Relaxed crystal structures

Sc2GeO2 (I4/mmm), relaxed in r2SCAN+rVV10:
{"group": "I4/mmm", "cell": {"a": 3.526, "c": 12.596}, "sites": [["Sc", "4e", 0, 0, 0.3322], ["Ge", "2a", 0, 0, 0], ["O", "4d", 0, 0.5, 0.25]]}

Y2GeO2 (I4/mmm), relaxed in r2SCAN+rVV10:
{"group": "I4/mmm", "cell": {"a": 3.757, "c": 13.248}, "sites": [["Y", "4e", 0, 0, 0.3362], ["Ge", "2a", 0, 0, 0], ["O", "4d", 0, 0.5, 0.25]]}

PbLa2O2 (I4/mmm), relaxed in r2SCAN+rVV10:
{"group": "I4/mmm", "cell": {"a": 4.008, "c": 14.874}, "sites": [["La", "4e", 0, 0, 0.3331], ["Pb", "2a", 0, 0, 0], ["O", "4d", 0, 0.5, 0.25]]}

PbY2O2 (I4/mmm), relaxed in PBEsol:
{"group": "I4/mmm", "cell": {"a": 3.793, "c": 13.958}, "sites": [["Y", "4e", 0, 0, 0.3296], ["Pb", "2a", 0, 0, 0], ["O", "4d", 0, 0.5, 0.25]]}
